Relaxed structures from a DFT study of N on O's site in amorphous InGaZnO4 (cooled at 3 K/ps)

They can include metastable forms and reference structures, such as a clean host or a free molecule. Learned potentials proposed many of the starting structures, and made any amorphous part.

A periodic cell (Ga24In24NO95Zn24, charge +1), relaxed in r2SCAN:
168
Lattice="12.8569 0 0 0 12.8569 0 0 0 12.8569" pbc="T T T"
Ga 9.612 7.318 0.143
O 3.843 12.687 0.109
In 7.751 2.756 0.248
O 9.812 9.102 0.155
Ga 2.454 1.226 0.271
Zn 2.444 11.176 0.456
O 1.156 12.707 0.494
O 6.644 9.187 0.606
Zn 10.161 12.838 0.574
Zn 12.785 6.892 0.724
O 6.362 4.425 0.765
O 3.915 7.14 0.791
Zn 4.411 9.015 0.93
Ga 4.583 4.047 0.999
O 10.918 6.322 1
O 8.007 6.775 0.98
O 0.043 8.779 1.041
Zn 0.105 3.743 1.089
Zn 7.453 11.008 1.16
O 3.912 2.26 1.282
O 0.954 5.439 1.455
In 11.034 10.122 1.492
O 1.244 2.232 1.559
In 5.109 0.446 1.712
O 6.849 1.547 1.747
O 9.229 11.57 1.764
O 11.163 0.823 2.073
O 8.725 3.441 2.053
Ga 6.826 8.112 2.135
O 2.815 10.128 2.05
O 5.958 11.509 2.246
In 0.278 0.298 2.34
In 7.758 5.19 2.385
Zn 10.396 2.512 2.484
O 3.819 4.677 2.54
Ga 11.014 5.662 2.749
O 12.717 11.058 2.679
O 5.07 8.697 2.785
In 1.136 9.186 2.781
O 11.683 3.926 2.873
In 4.127 6.751 2.923
In 2.614 2.929 2.964
O 6.311 6.485 3.056
Ga 1.177 5.893 3.176
O 8.044 8.906 3.231
Ga 7.506 2.194 3.312
O 3.655 12.774 3.284
O 2.189 7.387 3.412
O 10.806 9.327 3.447
In 4.413 10.709 3.359
Zn 9.606 12.613 3.385
O 9.421 6.014 3.627
O 12.364 6.528 3.719
O 9.142 1.635 3.918
O 6.613 3.763 4.049
Zn 9.613 8.005 4.097
O 0.97 1.324 4.163
O 1.537 4.356 4.157
O 6.302 1.135 4.489
Ga 7.68 10.052 4.581
In 11.843 10.626 4.657
O 3.614 2.604 4.826
Zn 12.603 3.828 4.84
Zn 6.219 5.634 4.818
O 8.467 11.709 4.79
O 11.062 12.57 4.797
In 2.72 0.351 5.035
O 0.551 9.082 4.955
O 5.946 10.651 4.982
Ga 5.449 2.657 5.082
O 4.309 5.901 5.151
O 0.889 11.868 5.215
O 3.349 10.49 5.274
Ga 12.559 0.616 5.45
Zn 2.95 4.466 5.498
Zn 9.743 2.353 5.556
Zn 9.584 5.742 5.716
O 11.777 2.361 5.759
In 12.609 7.174 5.787
In 6.691 12.456 5.849
O 10.547 7.421 5.864
Ga 1.64 10.334 5.869
O 8.362 9.01 5.978
O 7.558 6.135 6.111
O 5.544 8.214 6.152
O 9.306 4.003 6.347
O 12.795 5.149 6.298
Ga 4.723 9.856 6.365
Zn 9.768 12.072 6.412
Ga 4.263 6.862 6.774
Ga 7.188 7.815 6.84
O 11.145 10.641 6.782
N 5.835 2.935 6.919
O 2.988 0.286 7.049
Zn 10.06 9.017 7.033
O 3.213 8.368 7.065
O 9.701 1.128 7.155
O 12.54 0.288 7.342
O 6.121 1.49 7.318
In 7.533 4.385 7.439
O 2.914 4.912 7.36
O 5.332 11.162 7.535
O 8.017 11.901 7.452
O 1.04 10.259 7.597
O 0.518 7.393 7.843
In 11.439 2.082 7.887
Zn 4.293 3.61 7.981
O 5.455 6.17 8.001
In 0.902 4.938 8.15
Ga 1.8 8.636 8.196
Ga 12.47 11.431 8.158
Zn 1.7 1.079 8.32
In 8.038 0.982 8.441
In 4.562 0.22 8.513
O 0.485 2.697 8.549
O 7.438 8.387 8.561
O 8.664 5.637 8.789
O 10.24 8.324 8.805
In 7.027 10.625 8.916
O 3.523 2.072 8.992
O 7.913 2.996 8.976
Zn 11.904 7.491 9.283
Ga 8.791 7.345 9.386
O 1.095 12.381 9.458
O 6.438 12.734 9.528
O 12.24 5.614 9.576
O 2.466 9.32 9.718
O 11.595 11.182 9.743
O 10.707 2.86 9.762
Ga 5.17 6.143 9.812
Zn 9.348 4.241 9.915
O 5.085 4.259 9.871
Ga 2.261 11.108 10.088
O 1.707 4.507 10.154
O 3.845 12.001 10.206
O 8.886 0.463 10.329
Zn 6.693 3.342 10.428
O 5.696 9.893 10.442
O 3.647 6.921 10.528
O 8.429 10.193 10.495
Zn 4.099 8.805 10.649
In 0.223 2.73 10.682
In 3.37 3.313 10.711
In 10.423 9.864 10.947
Ga 10.18 1.565 11.018
O 6.299 6.896 11.036
O 11.922 8.382 11.004
Ga 0.404 5.513 11.091
Ga 7.218 0.292 11.18
O 11.94 1.134 11.311
O 8.894 7.314 11.253
In 12.722 12.125 11.4
O 2.033 1.973 11.524
O 8.197 4.203 11.535
In 7.21 8.809 11.508
O 6.445 1.89 11.66
O 1.333 10.665 11.68
Ga 4.898 11.427 11.658
Zn 0.644 8.891 11.895
O 1.276 6.881 11.983
O 12.521 4.151 12.111
Zn 7.215 5.736 12.223
Ga 3.103 6.362 12.237
O 3.874 9.997 12.275
O 6.575 11.911 12.345
O 3.599 4.574 12.385
O 11.153 11.367 12.553
O 9.479 1.627 12.704

A periodic cell (Ga24In24NO95Zn24, charge +1), relaxed in HSE06:
168
Lattice="12.8569 0 0 0 12.8569 0 0 0 12.8569" pbc="T T T"
Ga 9.61 7.321 0.144
O 3.856 12.705 0.12
O 9.847 9.095 0.155
Ga 2.462 1.236 0.296
In 7.748 2.751 0.254
Zn 2.454 11.196 0.462
O 1.17 12.724 0.523
O 6.658 9.174 0.595
Zn 10.178 12.846 0.584
Zn 12.781 6.894 0.723
O 6.366 4.425 0.761
O 3.905 7.156 0.788
Zn 4.415 9.026 0.924
Ga 4.591 4.054 0.998
O 10.915 6.326 1.004
O 8.01 6.775 0.975
O 0.053 8.78 1.049
Zn 0.111 3.746 1.097
Zn 7.45 11.015 1.151
O 3.918 2.273 1.298
O 0.937 5.444 1.471
In 11.041 10.131 1.491
O 1.262 2.246 1.585
In 5.104 0.456 1.731
O 6.833 1.561 1.759
O 9.234 11.577 1.762
O 11.176 0.841 2.072
O 8.705 3.446 2.058
Ga 6.823 8.117 2.135
O 2.82 10.14 2.057
O 5.937 11.507 2.22
In 0.275 0.305 2.346
In 7.753 5.2 2.367
Zn 10.386 2.52 2.5
O 3.825 4.702 2.529
O 12.721 11.062 2.675
Ga 11.015 5.666 2.75
O 5.071 8.702 2.781
In 1.145 9.198 2.773
O 11.67 3.933 2.883
In 4.118 6.77 2.903
In 2.632 2.966 2.96
O 6.305 6.484 3.043
Ga 1.167 5.902 3.184
O 8.03 8.912 3.235
Ga 7.503 2.208 3.318
O 3.682 12.777 3.314
O 2.185 7.393 3.385
O 10.798 9.356 3.44
In 4.417 10.717 3.357
Zn 9.6 12.615 3.391
O 9.414 6.025 3.605
O 12.359 6.524 3.735
O 9.138 1.644 3.92
O 6.595 3.76 4.058
Zn 9.617 8.02 4.082
O 0.957 1.305 4.171
O 1.539 4.366 4.154
O 6.322 1.136 4.509
Ga 7.677 10.054 4.588
In 11.854 10.627 4.648
O 3.622 2.613 4.804
Zn 6.195 5.629 4.804
O 8.467 11.705 4.8
O 11.067 12.559 4.795
Zn 12.606 3.828 4.856
O 0.553 9.083 4.939
In 2.707 0.36 5.031
O 5.951 10.678 4.977
Ga 5.449 2.644 5.091
O 4.289 5.937 5.165
O 0.894 11.864 5.215
O 3.353 10.498 5.263
Ga 12.554 0.606 5.457
Zn 2.949 4.476 5.502
Zn 9.76 2.339 5.571
Zn 9.542 5.75 5.683
O 11.789 2.354 5.792
In 12.596 7.166 5.799
O 10.543 7.412 5.844
Ga 1.644 10.327 5.852
In 6.709 12.461 5.853
O 8.365 9.004 5.968
O 7.517 6.13 6.124
O 5.561 8.265 6.157
O 9.268 4.005 6.3
O 12.798 5.152 6.31
Ga 4.728 9.9 6.358
Zn 9.77 12.06 6.413
Ga 4.293 6.944 6.745
Ga 7.196 7.822 6.838
O 11.146 10.626 6.77
N 5.843 2.906 6.926
O 3.012 0.322 7.035
Zn 10.066 8.997 7.029
O 3.21 8.409 7.053
O 9.704 1.119 7.167
O 12.528 0.263 7.342
O 6.133 1.494 7.318
In 7.54 4.354 7.425
O 2.854 4.768 7.372
O 5.343 11.181 7.535
O 8.011 11.901 7.458
O 1.048 10.278 7.581
O 0.503 7.439 7.817
In 11.448 2.033 7.912
Zn 4.288 3.569 7.989
O 5.38 6.199 8.006
Ga 12.462 11.409 8.143
In 0.891 4.866 8.151
Ga 1.794 8.657 8.182
Zn 1.729 1.067 8.344
In 8.042 0.973 8.445
In 4.575 0.211 8.514
O 0.474 2.657 8.587
O 7.444 8.388 8.552
O 8.629 5.62 8.791
O 10.232 8.273 8.785
In 7.032 10.627 8.926
O 3.549 2.037 9.036
O 7.902 2.98 8.97
Zn 11.913 7.486 9.274
Ga 8.778 7.329 9.385
O 1.1 12.377 9.471
O 6.445 12.733 9.526
O 12.283 5.614 9.561
O 10.689 2.839 9.749
O 2.452 9.33 9.712
O 11.596 11.167 9.733
Ga 5.149 6.143 9.814
Zn 9.329 4.222 9.909
O 5.08 4.261 9.878
Ga 2.264 11.112 10.104
O 1.711 4.474 10.161
O 3.857 11.988 10.201
O 8.887 0.457 10.325
Zn 6.691 3.338 10.428
O 5.705 9.887 10.434
O 8.437 10.162 10.488
O 3.651 6.934 10.555
Zn 4.089 8.823 10.64
In 0.246 2.701 10.712
In 3.376 3.314 10.719
Ga 10.177 1.56 11.016
O 6.309 6.888 11.013
O 11.926 8.403 10.982
In 10.423 9.862 10.954
Ga 0.422 5.489 11.083
Ga 7.223 0.295 11.175
O 11.937 1.118 11.296
O 8.891 7.313 11.255
In 12.708 12.109 11.375
O 8.193 4.19 11.54
In 7.2 8.798 11.495
O 2.052 1.985 11.552
O 6.462 1.886 11.665
O 1.33 10.679 11.69
Ga 4.903 11.436 11.661
Zn 0.632 8.899 11.904
O 1.266 6.862 11.986
O 12.531 4.135 12.105
Zn 7.226 5.737 12.211
Ga 3.097 6.363 12.246
O 3.88 10.013 12.271
O 6.584 11.904 12.323
O 3.609 4.58 12.386
O 11.159 11.367 12.549
O 9.468 1.621 12.694

A periodic cell (Ga24In24NO95Zn24, net moment 1 μB), relaxed in r2SCAN:
168
Lattice="12.8569 0 0 0 12.8569 0 0 0 12.8569" pbc="T T T"
O 3.857 12.661 0.092
Ga 2.543 1.178 0.25
In 8.059 2.964 0.232
Ga 9.632 7.383 0.172
O 9.774 9.177 0.257
Zn 2.408 11.136 0.359
O 1.145 12.683 0.354
Zn 10.225 0.007 0.553
O 6.459 4.48 0.733
O 6.653 9.28 0.701
O 10.953 6.33 0.919
Zn 12.822 6.845 0.881
O 3.827 7.135 0.887
Ga 4.676 4.058 0.988
O 8.016 6.859 1.027
Zn 4.352 8.997 0.985
In 5.551 0.564 1.141
O 0.089 8.759 1.095
O 4.167 2.222 1.199
Zn 0.341 3.583 1.191
Zn 7.541 10.946 1.342
O 1.114 5.36 1.371
In 11.12 10.169 1.501
O 7.184 1.727 1.714
O 1.529 2.076 1.682
O 9.344 3.967 1.707
O 9.284 11.63 1.775
O 11.277 0.785 2.03
O 2.816 10.19 2.034
Ga 6.8 8.12 2.208
In 0.389 0.237 2.326
Zn 10.451 2.464 2.339
O 6.043 11.761 2.254
In 7.773 5.208 2.412
Ga 10.878 5.333 2.515
O 3.958 4.561 2.593
O 12.821 11.037 2.725
O 11.862 3.762 2.826
O 5.052 8.78 2.812
In 1.219 9.141 2.812
In 4.18 6.713 3.018
In 3.024 2.601 3.096
Ga 1.258 5.704 3.132
O 6.318 6.525 3.156
In 4.431 10.929 3.227
O 8.069 8.948 3.252
O 3.501 0.036 3.39
O 2.18 7.275 3.408
O 10.842 9.386 3.421
Zn 9.593 12.651 3.402
Ga 7.422 2.187 3.453
O 12.353 6.285 3.524
O 9.489 6.041 3.565
O 9.188 1.744 3.795
Zn 9.712 7.97 3.84
O 7.076 3.924 3.924
O 1.662 4.172 4.113
O 0.901 1.067 4.28
O 6.334 1.204 4.547
Ga 7.688 9.993 4.673
In 11.888 10.597 4.714
Zn 12.713 3.749 4.781
O 8.447 11.685 4.794
O 11.011 12.526 4.795
O 0.487 8.913 4.896
O 5.914 10.691 4.878
Zn 6.181 5.347 4.963
O 3.681 2.542 5.087
O 4.297 5.917 5.139
In 2.535 12.785 5.176
O 3.258 10.508 5.321
Ga 12.428 0.607 5.49
Zn 9.724 2.484 5.46
Zn 3.046 4.394 5.499
In 12.517 7.043 5.488
O 0.798 11.541 5.541
Zn 9.456 5.871 5.583
Ga 5.398 2.279 5.727
O 11.759 2.391 5.751
O 10.518 7.514 5.752
In 6.704 12.389 5.865
Ga 1.643 9.877 6.049
O 7.517 6.242 6.18
O 5.267 8.278 6.196
O 8.1 9.06 6.194
O 0.047 5.175 6.268
Ga 4.772 10.008 6.256
O 9.49 4.136 6.359
Zn 9.732 12.096 6.423
N 5.851 3.869 6.635
Ga 3.986 6.879 6.754
O 2.555 8.109 6.79
O 11.026 10.609 6.772
O 9.57 1.216 7.035
Ga 6.87 7.793 7.005
Zn 9.919 8.981 7.006
O 5.875 1.045 7.075
O 2.856 0.26 7.167
O 2.982 5.082 7.347
O 12.371 0.264 7.371
In 7.771 4.51 7.495
O 8.048 11.868 7.505
O 5.342 11.131 7.559
O 0.737 9.884 7.703
In 11.307 2.171 7.856
Zn 4.519 3.897 8.045
Zn 1.367 0.931 8.148
In 1.014 4.941 8.125
O 5.269 6.613 8.102
Ga 12.338 11.284 8.112
In 7.908 0.974 8.353
Ga 1.669 8.392 8.403
In 4.49 0.307 8.536
O 0.442 2.696 8.487
O 0.547 6.999 8.579
O 7.328 8.426 8.69
O 7.483 2.924 8.766
O 10.193 8.325 8.791
In 7 10.647 8.938
O 3.773 2.319 8.956
O 8.673 5.676 8.956
Ga 8.726 7.426 9.423
O 2.817 9.395 9.386
O 1.038 12.243 9.36
Zn 11.728 7.414 9.511
O 10.527 2.913 9.649
O 6.373 12.778 9.571
O 11.5 11.168 9.733
O 5.166 4.476 9.944
Ga 5.125 6.339 9.904
Ga 2.289 11.048 9.945
O 8.848 0.521 10.243
O 1.53 4.522 10.168
Zn 9.842 4.696 10.22
O 11.597 5.573 10.167
O 3.778 12.071 10.214
Zn 6.82 3.501 10.447
O 5.69 9.992 10.527
O 8.38 10.3 10.576
In 0.352 2.637 10.66
In 3.413 3.433 10.677
O 3.552 6.979 10.667
Zn 4.101 8.832 10.733
Ga 10.195 1.58 10.885
O 11.956 1.058 10.98
In 10.354 9.938 11.007
Ga 7.224 0.416 11.146
O 11.782 8.443 11.141
O 6.228 7.042 11.18
Ga 0.191 5.405 11.255
O 8.859 7.418 11.298
In 12.746 12.059 11.307
O 2.173 1.984 11.505
O 8.329 4.358 11.481
O 1.352 10.528 11.526
In 7.203 8.903 11.603
Ga 4.884 11.45 11.604
O 6.601 2.04 11.751
O 1.149 6.82 12.005
Zn 0.556 8.833 11.969
O 12.611 3.883 12.23
Zn 7.254 5.839 12.242
O 3.881 10.013 12.317
O 3.603 4.586 12.416
Ga 2.98 6.344 12.351
O 6.497 12.129 12.395
O 9.625 1.647 12.621
O 11.212 11.382 12.559

A periodic cell (Ga24In24NO95Zn24, net moment 1 μB), relaxed in HSE06:
168
Lattice="12.8569 0 0 0 12.8569 0 0 0 12.8569" pbc="T T T"
O 3.86 12.685 0.1
In 8.061 2.962 0.225
Ga 9.634 7.389 0.165
Ga 2.542 1.187 0.27
O 9.811 9.173 0.261
Zn 2.417 11.159 0.37
O 1.15 12.7 0.381
Zn 10.243 0.018 0.566
O 6.462 4.482 0.726
O 6.684 9.282 0.685
O 10.949 6.329 0.911
Zn 12.817 6.844 0.875
O 3.822 7.141 0.88
Ga 4.684 4.066 0.979
O 8.024 6.862 1.014
Zn 4.323 9.002 0.981
In 5.552 0.567 1.146
O 0.094 8.756 1.105
O 4.175 2.234 1.227
Zn 0.339 3.584 1.192
Zn 7.546 10.954 1.341
O 1.105 5.359 1.374
In 11.129 10.177 1.507
O 7.175 1.74 1.711
O 1.541 2.084 1.708
O 9.329 3.966 1.702
O 9.296 11.637 1.778
O 11.294 0.805 2.029
O 2.82 10.184 2.035
Ga 6.804 8.134 2.19
O 6.039 11.76 2.238
In 0.385 0.236 2.333
Zn 10.445 2.471 2.361
In 7.767 5.215 2.389
Ga 10.866 5.334 2.5
O 3.949 4.597 2.567
O 12.829 11.034 2.726
O 11.849 3.775 2.831
O 5.059 8.792 2.797
In 1.224 9.149 2.809
In 4.18 6.732 3.004
In 3.022 2.676 3.082
Ga 1.258 5.718 3.123
O 6.312 6.537 3.116
In 4.448 10.917 3.228
O 8.054 8.956 3.258
Ga 7.426 2.208 3.444
O 2.184 7.283 3.381
O 10.843 9.406 3.422
Zn 9.58 12.649 3.414
O 9.481 6.053 3.538
O 12.351 6.279 3.515
O 3.53 12.818 3.454
O 9.186 1.752 3.801
Zn 9.707 7.987 3.826
O 7.065 3.943 3.898
O 1.656 4.196 4.116
O 0.894 1.008 4.289
O 6.369 1.22 4.557
Ga 7.676 9.996 4.68
In 11.9 10.596 4.713
Zn 12.701 3.78 4.793
O 8.433 11.685 4.804
O 11.012 12.514 4.795
Zn 6.194 5.386 4.931
O 0.484 8.885 4.885
O 5.91 10.699 4.892
O 3.711 2.589 5.036
O 4.307 5.941 5.135
In 2.51 12.711 5.187
O 3.246 10.468 5.359
Ga 12.408 0.616 5.489
Zn 9.725 2.47 5.485
Zn 3.066 4.415 5.486
In 12.489 7.038 5.458
Zn 9.422 5.875 5.552
O 0.796 11.484 5.564
Ga 5.393 2.272 5.714
O 10.507 7.505 5.726
O 11.766 2.397 5.769
In 6.701 12.397 5.864
Ga 1.635 9.82 6.064
O 7.499 6.247 6.186
O 5.264 8.29 6.228
O 8.1 9.056 6.186
O 9.449 4.144 6.325
O 0.047 5.204 6.28
Ga 4.773 10.017 6.273
Zn 9.725 12.082 6.426
N 5.85 3.843 6.657
Ga 3.992 6.881 6.758
O 2.542 8.081 6.817
O 11.024 10.601 6.765
Ga 6.872 7.803 7.006
Zn 9.924 8.964 6.995
O 2.868 0.287 7.149
O 5.856 1.033 7.059
O 9.588 1.206 7.054
O 2.979 5.063 7.34
O 12.379 0.247 7.361
In 7.768 4.511 7.49
O 8.033 11.879 7.505
O 5.346 11.126 7.576
O 0.712 9.839 7.71
In 11.328 2.132 7.875
Zn 1.37 0.91 8.143
Zn 4.508 3.887 8.065
In 1.029 4.947 8.122
O 5.25 6.603 8.112
Ga 12.336 11.258 8.105
In 7.916 0.973 8.356
Ga 1.664 8.375 8.428
In 4.492 0.308 8.531
O 0.441 2.679 8.504
O 7.48 2.915 8.743
O 0.577 6.97 8.653
O 7.332 8.432 8.684
O 10.191 8.277 8.76
In 7 10.656 8.943
O 3.784 2.305 8.986
O 8.652 5.67 8.958
Ga 8.72 7.421 9.419
O 2.794 9.397 9.405
O 1.038 12.222 9.355
Zn 11.722 7.402 9.523
O 10.521 2.893 9.636
O 6.374 12.787 9.563
O 11.491 11.172 9.726
Ga 5.123 6.33 9.91
O 5.156 4.472 9.959
Ga 2.292 11.051 9.967
O 8.841 0.525 10.242
O 1.531 4.506 10.156
Zn 9.838 4.683 10.207
O 11.583 5.574 10.202
O 3.784 12.07 10.209
Zn 6.829 3.495 10.43
O 5.702 10 10.529
O 8.389 10.28 10.566
In 0.368 2.621 10.667
In 3.41 3.429 10.685
O 3.569 6.988 10.687
Zn 4.106 8.847 10.726
Ga 10.196 1.573 10.882
O 11.961 1.054 10.97
In 10.355 9.952 11.022
Ga 7.215 0.432 11.137
O 11.792 8.483 11.116
Ga 0.201 5.391 11.243
O 6.247 7.04 11.159
O 8.866 7.435 11.293
In 12.733 12.053 11.289
O 2.178 1.996 11.529
O 8.327 4.351 11.48
O 1.347 10.551 11.544
In 7.203 8.899 11.588
Ga 4.89 11.46 11.601
O 6.61 2.05 11.746
O 1.146 6.807 12.005
Zn 0.547 8.844 11.984
O 12.635 3.869 12.219
Zn 7.266 5.84 12.234
O 3.888 10.033 12.312
O 3.605 4.588 12.412
Ga 2.977 6.343 12.352
O 6.486 12.151 12.383
O 9.62 1.643 12.61
O 11.222 11.387 12.561

A periodic cell (Ga24In24NO95Zn24, charge -1), relaxed in r2SCAN:
168
Lattice="12.8569 0 0 0 12.8569 0 0 0 12.8569" pbc="T T T"
O 3.867 12.675 0.062
Ga 2.547 1.195 0.237
In 8.064 2.97 0.247
Ga 9.636 7.363 0.158
O 9.784 9.158 0.244
Zn 2.424 11.151 0.352
O 1.16 12.689 0.36
Zn 10.235 0.004 0.556
O 6.454 4.472 0.731
O 6.662 9.276 0.692
O 10.961 6.323 0.917
Zn 12.83 6.839 0.899
O 3.826 7.139 0.882
Ga 4.67 4.063 0.985
O 8.028 6.846 1.012
Zn 4.342 9.002 0.984
In 5.561 0.579 1.109
O 0.077 8.758 1.088
O 4.168 2.225 1.187
Zn 0.348 3.586 1.187
Zn 7.526 10.96 1.325
O 1.129 5.358 1.374
In 11.109 10.159 1.5
O 7.201 1.709 1.717
O 1.537 2.084 1.682
O 9.354 3.976 1.716
O 9.28 11.625 1.771
O 11.289 0.784 2.029
O 2.809 10.2 2.023
Ga 6.791 8.129 2.204
O 6.032 11.777 2.242
In 0.405 0.24 2.33
Zn 10.455 2.462 2.346
In 7.763 5.221 2.433
Ga 10.868 5.321 2.513
O 3.947 4.562 2.586
O 12.814 11.037 2.719
O 11.87 3.758 2.823
O 5.046 8.814 2.807
In 1.21 9.153 2.803
In 4.176 6.733 3.025
In 3.036 2.601 3.104
Ga 1.272 5.7 3.139
O 6.302 6.545 3.118
O 8.068 8.95 3.249
In 4.424 10.943 3.223
O 3.469 0.036 3.364
O 2.158 7.299 3.363
O 10.841 9.377 3.423
Zn 9.592 12.649 3.4
Ga 7.417 2.183 3.458
O 12.357 6.28 3.515
O 9.494 6.035 3.577
O 9.192 1.737 3.794
O 7.078 3.918 3.893
Zn 9.703 7.961 3.85
O 1.678 4.176 4.129
O 0.902 1.082 4.28
O 6.346 1.21 4.576
Ga 7.684 9.995 4.669
In 11.889 10.595 4.712
Zn 12.729 3.744 4.78
O 8.453 11.684 4.793
O 11.017 12.522 4.789
O 0.485 8.923 4.901
O 5.916 10.707 4.872
O 3.696 2.493 5.095
Zn 6.1 5.258 5.059
O 4.204 6.004 5.085
In 2.556 12.829 5.18
O 3.265 10.532 5.313
Ga 12.437 0.599 5.49
Zn 9.715 2.49 5.457
Zn 3.129 4.377 5.497
In 12.505 7.044 5.475
O 0.805 11.561 5.522
Zn 9.426 5.864 5.618
O 11.761 2.385 5.74
Ga 5.453 2.32 5.781
O 10.51 7.512 5.753
In 6.713 12.393 5.871
Ga 1.65 9.899 6.042
O 7.53 6.256 6.178
O 5.272 8.288 6.181
O 8.093 9.077 6.196
Ga 4.775 10.012 6.249
O 0.02 5.176 6.266
O 9.489 4.119 6.39
Zn 9.736 12.096 6.42
N 5.824 3.949 6.559
Ga 3.969 6.893 6.734
O 2.558 8.157 6.789
O 11.026 10.607 6.771
O 9.581 1.204 7.033
Ga 6.866 7.781 6.998
Zn 9.908 8.98 7
O 5.91 1.03 7.11
O 2.857 0.236 7.183
O 2.983 5.103 7.338
O 12.375 0.265 7.374
In 7.693 4.43 7.476
O 8.059 11.856 7.51
O 5.345 11.121 7.563
O 0.744 9.916 7.703
In 11.302 2.189 7.837
Zn 4.569 3.885 8.014
In 1.028 4.949 8.1
O 5.239 6.662 8.106
Ga 12.33 11.293 8.112
Zn 1.374 0.934 8.155
In 7.916 0.957 8.366
Ga 1.658 8.409 8.395
In 4.505 0.303 8.539
O 0.449 2.692 8.472
O 0.541 7.01 8.553
O 7.333 8.419 8.685
O 10.181 8.311 8.778
O 3.784 2.32 8.947
O 7.678 2.9 8.881
O 8.638 5.644 8.929
In 7.006 10.63 8.931
Ga 8.72 7.389 9.401
O 2.8 9.39 9.405
O 1.039 12.257 9.379
Zn 11.722 7.411 9.493
O 6.384 12.754 9.595
O 10.634 2.906 9.693
O 11.496 11.18 9.734
O 5.179 4.468 9.941
Ga 5.125 6.332 9.895
Ga 2.287 11.051 9.948
O 1.509 4.533 10.153
Zn 9.812 4.664 10.176
O 11.569 5.584 10.17
O 3.786 12.06 10.205
O 8.883 0.479 10.256
Zn 6.822 3.48 10.461
O 5.695 9.975 10.521
In 0.315 2.65 10.645
O 8.38 10.301 10.579
In 3.396 3.446 10.651
O 3.554 6.971 10.673
Zn 4.103 8.823 10.732
Ga 10.206 1.564 10.896
In 10.352 9.931 11
O 11.966 1.055 11.061
O 11.802 8.46 11.107
Ga 7.257 0.399 11.156
Ga 0.172 5.415 11.247
O 6.232 7.029 11.175
O 8.872 7.418 11.278
In 12.75 12.053 11.318
O 2.154 2.004 11.497
O 8.335 4.356 11.498
O 1.357 10.53 11.534
In 7.213 8.886 11.594
Ga 4.902 11.444 11.589
O 6.61 2.011 11.774
O 1.143 6.82 12.005
Zn 0.56 8.83 11.972
O 12.61 3.896 12.231
Zn 7.247 5.827 12.248
O 3.89 10.018 12.311
O 3.598 4.584 12.406
Ga 2.974 6.341 12.355
O 6.516 12.106 12.397
O 9.615 1.64 12.627
O 11.211 11.372 12.562
